Relaxed structures from a DFT study of these cases:
- the reaction C6H6N* + H2 → aniline + H* at a full inhibitor layer of aniline (bound by aniline + OH* → C6H6N* + H2O; 2.7 per nm²) on amorphous TiO2 with 4.1 OH per nm²
- H2 adsorbed on a full inhibitor layer of aniline (bound by aniline + OH* → C6H6N* + H2O; 2.7 per nm²) on amorphous TiO2 with 4.1 OH per nm²

They can include metastable forms and reference structures, such as a clean host or a free molecule. Learned potentials proposed many of the starting structures, and made any amorphous part.

A slab (C24H28N4O71Ti36), relaxed in r2SCAN+rVV10 with the first 47 atoms held:
163
Lattice="13 0 0 -6.5 11.2583 0 0 0 30" pbc="T T F"
O 7.145 3.862 6
O -3.152 5.491 6.403
O 4.19 3.112 6.476
O 3.922 0.177 6.751
Ti 8.773 4.061 6.781
O -2.293 8.465 6.923
O 9.6 2.466 7.042
Ti 5.65 3.967 7.07
Ti -2.344 6.75 7.475
Ti 3.905 1.723 7.724
O 5.365 5.664 7.66
Ti -2.189 10.043 7.885
O -0.652 6.258 7.987
Ti 9.406 1.253 8.396
O 8.118 4.448 8.43
O 4.618 8.38 8.356
O 4.009 11.092 8.418
O 5.609 2.754 8.466
O 7.615 0.843 8.588
O 2.293 1.978 8.579
O -0.467 9.516 8.633
O -3.709 9.711 8.83
Ti 5.281 6.845 9.042
O 4.681 0.531 9.054
O -3.212 6.684 9.059
O 7.301 7.459 9.077
O 1.489 4.777 9.332
O 6.505 10.214 9.357
Ti 4.756 9.804 9.48
Ti 6.247 1.338 9.596
Ti 8.244 5.801 9.605
Ti 0.101 5.889 9.558
Ti -5.105 9.102 9.731
O 9.809 2.031 9.945
O 3.756 6.204 9.909
Ti 1.299 1.832 10.098
Ti 0.307 9.35 10.187
O 2.165 9.78 10.227
O -0.526 1.768 10.281
O 6.402 5.481 10.282
O 0.693 7.411 10.531
Ti 2.87 4.807 10.566
O -1.097 5.112 10.661
O 4.293 3.589 10.766
O 5.373 8.192 10.752
O -0.17 11.157 10.923
O 1.778 0.325 10.963
O 6.792 2.581 11.063
Ti 10.989 1.42 11.196
O 8.903 5.046 11.16
O 1.808 3.087 11.332
O -1.359 8.968 11.318
O 4.396 10.723 11.277
Ti 5.808 4.255 11.438
O -4.384 8.707 11.407
Ti -2.454 4.951 11.837
Ti 2.661 10.153 11.96
O 10.705 3.05 12.14
O 1.96 5.519 12.101
O 8.784 0.737 12.158
Ti 1.53 7.309 12.287
O 3.139 8.139 12.34
Ti -2.854 8.573 12.32
O 4.689 5.602 12.352
Ti 5.068 7.515 12.369
O -2.415 6.762 12.541
O 0.949 9.353 12.453
Ti 2.147 0.084 12.732
Ti 7.46 1.866 12.678
Ti -0.748 10.407 12.658
O -2.709 10.58 12.716
O 6.812 6.986 12.987
O 11.942 1.193 13.113
Ti 1.84 3.403 13.199
O 6.309 3.886 13.311
O 6.26 0.766 13.454
O 5.448 8.939 13.549
O 2.104 1.654 13.575
O -5.586 10.306 13.56
O -2.27 4.727 13.79
Ti -1.488 2.994 13.88
O 0.218 3.705 13.924
O 0.557 6.929 13.884
Ti 5.438 10.809 13.944
H 0.308 5.997 14
Ti 7.305 8.327 14.043
O 3.48 10.483 14.02
O 8.378 2.645 14.113
O -3.774 8.182 14.055
O -1.119 9.267 14.083
O 3.226 4 14.216
Ti 4.735 4.956 14.169
Ti -2.917 6.432 14.423
O 4.25 6.675 14.619
H 7.128 0.394 14.894
Ti 7.466 4.199 15.026
O 8.529 5.627 15.012
Ti -0.335 8.235 15.342
O 10.755 2.394 15.396
O 7.885 0.364 15.514
O -1.577 6.809 15.496
O 1.399 8.881 15.549
O 5.874 4.791 15.636
Ti 2.723 10.07 15.642
H 0.466 2.223 15.656
O 6.733 7.936 15.73
H -2.684 10.905 15.653
H 3.336 0.193 15.822
Ti 9.027 1.91 15.827
N 5.906 11.013 15.762
Ti 4.996 7.475 16.094
H 5.566 10.131 16.159
O 4.053 8.991 16.358
C 0.815 1.62 16.479
O 8.094 3.226 16.53
H -3.413 8.513 16.512
C 0.331 0.317 16.639
H 2.269 7.153 16.954
N 9.739 0.376 17.08
N -0.838 8.85 17.117
H 10.751 0.389 17.183
H 2.098 3.157 17.232
C 1.739 2.142 17.368
C -3.161 8.261 17.534
H -0.04 9.217 17.632
N 4.722 6.462 17.701
C -5.704 10.814 17.723
C 2.301 6.477 17.802
H 6.947 9.794 17.842
H 7.196 0.761 17.902
H 5.522 5.924 18.022
H 0.169 6.374 17.978
H 7.866 7.611 18.005
C -1.848 8.46 17.986
C 3.542 6.045 18.298
C 2.631 11.137 18.265
C 2.204 1.375 18.433
C 1.119 6.04 18.381
C -4.136 7.78 18.394
C 1.73 0.079 18.603
C 7.788 0.142 18.563
H 4.414 10.125 18.911
H 2.932 1.789 19.12
C 3.377 10.34 19.144
C -1.57 8.218 19.343
C 3.552 5.169 19.395
H -4.402 10.716 19.412
C 1.138 5.176 19.472
C -3.849 7.529 19.731
H -0.557 8.356 19.703
C 0.717 10.879 19.717
H 4.504 4.826 19.788
H 0.211 4.836 19.916
H -0.323 11.092 19.933
C 2.363 4.748 19.972
C -2.56 7.766 20.201
C 2.796 9.824 20.29
H 8.383 7.157 20.398
C 1.463 10.089 20.583
H 2.395 4.073 20.82
H 3.387 9.204 20.954
H -2.318 7.576 21.241
H 1.009 9.681 21.478

A slab (C24H28N4O71Ti36), relaxed in r2SCAN+rVV10 with the first 47 atoms held:
163
Lattice="13 0 0 -6.5 11.2583 0 0 0 30" pbc="T T F"
O 7.145 3.862 6
O -3.152 5.491 6.403
O 4.19 3.112 6.476
O 3.922 0.177 6.751
Ti 8.773 4.061 6.781
O -2.293 8.465 6.923
O 9.6 2.466 7.042
Ti 5.65 3.967 7.07
Ti -2.344 6.75 7.475
Ti 3.905 1.723 7.724
O 5.365 5.664 7.66
Ti -2.189 10.043 7.885
O -0.652 6.258 7.987
Ti 9.406 1.253 8.396
O 8.118 4.448 8.43
O 4.618 8.38 8.356
O 4.009 11.092 8.418
O 5.609 2.754 8.466
O 7.615 0.843 8.588
O 2.293 1.978 8.579
O -0.467 9.516 8.633
O -3.709 9.711 8.83
Ti 5.281 6.845 9.042
O 4.681 0.531 9.054
O -3.212 6.684 9.059
O 7.301 7.459 9.077
O 1.489 4.777 9.332
O 6.505 10.214 9.357
Ti 4.756 9.804 9.48
Ti 6.247 1.338 9.596
Ti 8.244 5.801 9.605
Ti 0.101 5.889 9.558
Ti -5.105 9.102 9.731
O 9.809 2.031 9.945
O 3.756 6.204 9.909
Ti 1.299 1.832 10.098
Ti 0.307 9.35 10.187
O 2.165 9.78 10.227
O -0.526 1.768 10.281
O 6.402 5.481 10.282
O 0.693 7.411 10.531
Ti 2.87 4.807 10.566
O -1.097 5.112 10.661
O 4.293 3.589 10.766
O 5.373 8.192 10.752
O -0.17 11.157 10.923
O 1.778 0.325 10.963
O 6.792 2.58 11.061
Ti 10.988 1.42 11.197
O 8.904 5.045 11.16
O 1.808 3.087 11.333
O -1.362 8.973 11.319
O 4.396 10.723 11.278
Ti 5.809 4.253 11.437
O -4.383 8.714 11.41
Ti -2.453 4.951 11.838
Ti 2.663 10.151 11.959
O 10.706 3.05 12.141
O 1.96 5.519 12.102
O 8.785 0.736 12.158
Ti 1.53 7.308 12.288
O 3.139 8.138 12.34
Ti -2.854 8.574 12.325
O 4.691 5.601 12.353
Ti 5.07 7.514 12.37
O -2.417 6.762 12.542
O 0.95 9.352 12.453
Ti 2.145 0.081 12.731
Ti 7.461 1.865 12.677
Ti -0.747 10.406 12.66
O -2.711 10.581 12.731
O 6.815 6.987 12.985
O 11.944 1.192 13.114
Ti 1.845 3.399 13.2
O 6.314 3.885 13.308
O 6.262 0.766 13.454
O 2.115 1.65 13.575
O 5.448 8.937 13.55
O -5.587 10.306 13.566
O -2.264 4.727 13.791
Ti -1.484 2.993 13.881
O 0.224 3.7 13.926
O 0.558 6.928 13.885
Ti 5.438 10.808 13.945
H 0.311 5.995 14.002
Ti 7.304 8.327 14.045
O 3.48 10.48 14.022
O 8.381 2.642 14.113
O -3.775 8.18 14.058
O -1.118 9.261 14.081
O 3.229 4.001 14.216
Ti 4.739 4.954 14.17
Ti -2.916 6.431 14.424
O 4.258 6.674 14.619
H 7.132 0.392 14.891
Ti 7.47 4.195 15.024
O 8.529 5.627 15.01
Ti -0.335 8.235 15.345
O 10.759 2.393 15.397
O 7.887 0.363 15.514
O -1.578 6.811 15.5
O 1.401 8.878 15.548
H 0.505 2.192 15.638
O 5.876 4.776 15.636
Ti 2.72 10.07 15.644
O 6.733 7.934 15.732
Ti 9.032 1.91 15.827
N 5.898 11.006 15.765
Ti 4.995 7.48 16.095
H 5.542 10.133 16.166
O 4.048 8.99 16.371
C 0.839 1.591 16.469
O 8.101 3.226 16.53
H -3.403 8.525 16.525
C 0.328 0.302 16.643
H 2.272 7.187 17.022
N 9.733 0.378 17.085
N -0.826 8.854 17.121
H 10.745 0.39 17.195
H 2.154 3.108 17.208
C 1.773 2.103 17.355
C -3.149 8.272 17.547
H -0.026 9.221 17.633
N 4.735 6.447 17.69
C -5.732 10.802 17.74
H 7.183 0.775 17.884
C 2.316 6.487 17.851
H 6.893 9.793 17.873
H 5.535 5.889 17.977
H 7.877 7.626 18.027
C -1.834 8.468 17.995
H 0.189 6.395 18.071
C 3.564 6.03 18.306
C 2.617 11.157 18.273
C 2.216 1.339 18.431
C 1.145 6.043 18.444
C -4.122 7.791 18.41
C 1.71 0.057 18.617
C 7.773 0.168 18.559
H 4.397 10.158 18.946
H 2.95 1.746 19.116
C 3.359 10.376 19.169
C 3.592 5.127 19.38
C -1.552 8.228 19.351
H -4.44 10.698 19.437
C 1.181 5.15 19.511
H 4.55 4.766 19.743
C -3.829 7.537 19.745
H -0.539 8.369 19.709
C 0.696 10.926 19.72
H 5.559 8.016 19.795
H -0.345 11.143 19.927
C 2.413 4.701 19.974
H 0.261 4.804 19.966
C -2.539 7.774 20.212
H 6.005 8.396 20.255
C 2.772 9.882 20.323
H 8.406 7.161 20.414
C 1.437 10.152 20.605
H 2.458 4.004 20.803
H 3.361 9.274 20.999
H -2.293 7.584 21.25
H 0.979 9.762 21.505

A slab (C24H26N4O71Ti36), relaxed in r2SCAN+rVV10 with the first 47 atoms held:
161
Lattice="13 0 0 -6.5 11.2583 0 0 0 30" pbc="T T F"
O 7.145 3.862 6
O -3.152 5.491 6.403
O 4.19 3.112 6.476
O 3.922 0.177 6.751
Ti 8.773 4.061 6.781
O -2.293 8.465 6.923
O 9.6 2.466 7.042
Ti 5.65 3.967 7.07
Ti -2.344 6.75 7.475
Ti 3.905 1.723 7.724
O 5.365 5.664 7.66
Ti -2.189 10.043 7.885
O -0.652 6.258 7.987
Ti 9.406 1.253 8.396
O 8.118 4.448 8.43
O 4.618 8.38 8.356
O 4.009 11.092 8.418
O 5.609 2.754 8.466
O 7.615 0.843 8.588
O 2.293 1.978 8.579
O -0.467 9.516 8.633
O -3.709 9.711 8.83
Ti 5.281 6.845 9.042
O 4.681 0.531 9.054
O -3.212 6.684 9.059
O 7.301 7.459 9.077
O 1.489 4.777 9.332
O 6.505 10.214 9.357
Ti 4.756 9.804 9.48
Ti 6.247 1.338 9.596
Ti 8.244 5.801 9.605
Ti 0.101 5.889 9.558
Ti -5.105 9.102 9.731
O 9.809 2.031 9.945
O 3.756 6.204 9.909
Ti 1.299 1.832 10.098
Ti 0.307 9.35 10.187
O 2.165 9.78 10.227
O -0.526 1.768 10.281
O 6.402 5.481 10.282
O 0.693 7.411 10.531
Ti 2.87 4.807 10.566
O -1.097 5.112 10.661
O 4.293 3.589 10.766
O 5.373 8.192 10.752
O -0.17 11.157 10.923
O 1.778 0.325 10.963
O 6.796 2.577 11.063
Ti 10.989 1.423 11.199
O 8.91 5.048 11.161
O 1.801 3.094 11.325
O -1.364 8.973 11.317
O 4.397 10.724 11.281
Ti 5.811 4.251 11.431
O -4.391 8.714 11.413
Ti -2.447 4.95 11.841
Ti 2.667 10.136 11.957
O 1.954 5.512 12.113
O 8.793 0.729 12.164
O 10.711 3.052 12.152
O 4.682 5.594 12.332
Ti 1.518 7.309 12.301
O 3.132 8.137 12.338
Ti -2.86 8.571 12.321
Ti 5.071 7.51 12.371
O 0.951 9.349 12.45
O -2.41 6.763 12.542
Ti 2.15 0.085 12.732
Ti 7.468 1.85 12.669
Ti -0.749 10.394 12.663
O -2.713 10.568 12.739
O 6.804 6.986 12.987
O 11.946 1.196 13.118
Ti 1.86 3.425 13.189
O 6.313 3.901 13.307
O 6.266 0.76 13.454
O 2.173 1.674 13.538
O 5.448 8.949 13.529
O -5.588 10.332 13.589
O -2.223 4.737 13.798
Ti -1.465 2.992 13.89
O 0.56 6.964 13.906
Ti 5.426 10.805 13.945
O 0.255 3.671 13.961
Ti 7.296 8.336 14.046
O 8.378 2.647 14.107
Ti 4.752 4.97 14.148
H 0.346 6.029 14.059
O -3.776 8.175 14.052
O -1.1 9.246 14.074
O 3.467 10.47 14.05
O 3.236 4.025 14.23
Ti -2.903 6.435 14.423
O 4.289 6.705 14.57
H 7.129 0.408 14.881
Ti 7.469 4.204 15.015
O 8.54 5.623 14.989
O 10.765 2.404 15.403
Ti -0.38 8.273 15.423
O 7.874 0.38 15.519
H 0.796 1.945 15.493
O -1.601 6.833 15.543
O 5.87 4.785 15.636
O 6.718 7.93 15.711
O 1.356 8.902 15.654
Ti 2.691 10.075 15.674
Ti 9.03 1.926 15.815
N 5.861 10.977 15.772
Ti 4.959 7.499 16.086
H 5.419 10.144 16.178
C 0.992 1.406 16.406
H -3.516 8.355 16.41
O 4.035 9.013 16.407
O 8.105 3.242 16.52
H 2.701 4.875 16.494
C 0.292 0.225 16.667
H 0.283 4.917 16.998
N 9.719 0.386 17.089
H 2.494 2.769 17.071
N -1.027 9.073 17.073
H 10.732 0.402 17.184
C 1.945 1.865 17.299
C 2.318 5.551 17.25
H 4.98 5.482 17.506
C 0.955 5.59 17.521
C -3.312 8.33 17.472
N 4.585 6.414 17.609
H -0.262 9.52 17.574
H 7.132 0.727 17.799
C 3.204 6.404 17.919
C -2.068 8.781 17.94
C -5.947 10.792 17.861
H 7.783 7.507 17.953
H 6.538 9.857 18.059
C 9.131 0.132 18.356
C -4.282 7.881 18.353
C 2.203 1.173 18.479
C 0.455 6.488 18.457
C 7.767 0.349 18.59
H -0.607 6.525 18.667
C 1.499 0.007 18.756
C 2.693 7.305 18.857
C 1.333 7.342 19.122
H 2.949 1.539 19.173
H 4.489 10.761 19.232
C -1.892 8.876 19.333
H 3.377 7.97 19.369
C 3.43 10.922 19.406
C -4.072 7.922 19.727
H -0.95 9.251 19.717
H -4.792 10.7 19.655
C 7.231 0.112 19.849
H 0.959 8.043 19.86
H 6.178 0.31 20.017
C -2.878 8.451 20.209
H 8.168 7.561 20.41
C 2.881 10.679 20.655
C 1.527 10.9 20.886
H -2.703 8.514 21.278
H 3.518 10.321 21.455
H 1.103 10.721 21.866

A slab (C18H21N3O71Ti36), relaxed in r2SCAN+rVV10 with the first 47 atoms held:
149
Lattice="13 0 0 -6.5 11.2583 0 0 0 30" pbc="T T F"
O 7.145 3.862 6
O -3.152 5.491 6.403
O 4.19 3.112 6.476
O 3.922 0.177 6.751
Ti 8.773 4.061 6.781
O -2.293 8.465 6.923
O 9.6 2.466 7.042
Ti 5.65 3.967 7.07
Ti -2.344 6.75 7.475
Ti 3.905 1.723 7.724
O 5.365 5.664 7.66
Ti -2.189 10.043 7.885
O -0.652 6.258 7.987
Ti 9.406 1.253 8.396
O 8.118 4.448 8.43
O 4.618 8.38 8.356
O 4.009 11.092 8.418
O 5.609 2.754 8.466
O 7.615 0.843 8.588
O 2.293 1.978 8.579
O -0.467 9.516 8.633
O -3.709 9.711 8.83
Ti 5.281 6.845 9.042
O 4.681 0.531 9.054
O -3.212 6.684 9.059
O 7.301 7.459 9.077
O 1.489 4.777 9.332
O 6.505 10.214 9.357
Ti 4.756 9.804 9.48
Ti 6.247 1.338 9.596
Ti 8.244 5.801 9.605
Ti 0.101 5.889 9.558
Ti -5.105 9.102 9.731
O 9.809 2.031 9.945
O 3.756 6.204 9.909
Ti 1.299 1.832 10.098
Ti 0.307 9.35 10.187
O 2.165 9.78 10.227
O -0.526 1.768 10.281
O 6.402 5.481 10.282
O 0.693 7.411 10.531
Ti 2.87 4.807 10.566
O -1.097 5.112 10.661
O 4.293 3.589 10.766
O 5.373 8.192 10.752
O -0.17 11.157 10.923
O 1.778 0.325 10.963
O 6.791 2.587 11.077
Ti 10.989 1.418 11.197
O 8.906 5.049 11.161
O 1.806 3.088 11.33
O -1.356 8.966 11.331
O 4.396 10.723 11.273
Ti 5.802 4.258 11.445
O -4.404 8.697 11.413
Ti -2.45 4.945 11.838
Ti 2.666 10.138 11.96
O 10.699 3.045 12.149
O 1.951 5.513 12.104
O 8.799 0.727 12.177
O 4.663 5.604 12.336
Ti 1.528 7.309 12.287
O 3.139 8.139 12.324
Ti -2.866 8.562 12.307
Ti 5.068 7.515 12.363
O -2.406 6.758 12.538
O 0.954 9.347 12.451
Ti 2.159 0.089 12.731
Ti 7.471 1.853 12.676
Ti -0.747 10.398 12.675
O -2.711 10.55 12.739
O 6.804 6.965 12.987
O 11.944 1.19 13.117
Ti 1.848 3.412 13.199
O 6.26 3.91 13.347
O 6.256 0.771 13.447
O 5.477 8.951 13.5
O 2.16 1.664 13.561
O -5.569 10.325 13.577
O -2.232 4.732 13.789
Ti -1.49 2.985 13.888
O 0.23 3.67 13.94
O 0.561 6.947 13.886
Ti 5.447 10.803 13.943
H 0.302 6.019 14.005
O -3.76 8.173 14.046
Ti 7.316 8.329 14.013
O 3.502 10.443 14.036
O 8.349 2.675 14.107
O -1.057 9.32 14.141
O 3.212 4.024 14.241
Ti 4.715 4.989 14.154
Ti -2.894 6.43 14.424
O 4.208 6.719 14.578
H 7.145 0.352 14.863
Ti 7.425 4.237 15.047
O 8.559 5.599 15.011
O 10.721 2.393 15.391
Ti -0.304 8.247 15.387
O 7.912 0.334 15.473
O -1.562 6.826 15.495
H 0.583 2.1 15.579
O 5.863 4.99 15.633
O 1.44 8.854 15.611
O 6.752 7.949 15.693
Ti 2.774 10.03 15.671
Ti 8.986 1.911 15.811
N 5.893 10.971 15.769
Ti 5.038 7.409 16.056
H 5.532 10.095 16.164
C 0.897 1.513 16.428
O 4.11 8.925 16.381
O 8.019 3.21 16.517
H -3.381 8.5 16.513
C 0.337 0.251 16.638
N 9.737 0.368 17.066
H 2.29 2.984 17.102
H 10.747 0.417 17.173
N -0.818 8.852 17.155
C 1.859 2.008 17.292
C -3.144 8.256 17.541
H 4.85 6.647 17.575
H -0.024 9.217 17.676
H 7.142 0.604 17.787
C -5.749 10.764 17.754
H 6.839 9.773 17.914
H 7.886 7.569 17.983
C -1.84 8.471 18.013
C 2.641 11.222 18.293
C 2.275 1.258 18.389
C -4.127 7.764 18.386
C 7.772 0.137 18.533
C 1.715 0.005 18.614
H 3.032 1.648 19.058
H 4.493 10.483 19.096
C 3.432 10.623 19.281
C -1.585 8.255 19.379
H -4.457 10.657 19.45
C -3.859 7.531 19.73
C 0.72 10.982 19.739
H -0.581 8.417 19.757
H -0.34 11.129 19.91
C -2.585 7.799 20.223
H 8.368 7.145 20.383
C 2.87 10.215 20.479
C 1.51 10.39 20.716
H 3.499 9.757 21.232
H -2.36 7.627 21.269
H 1.073 10.072 21.654
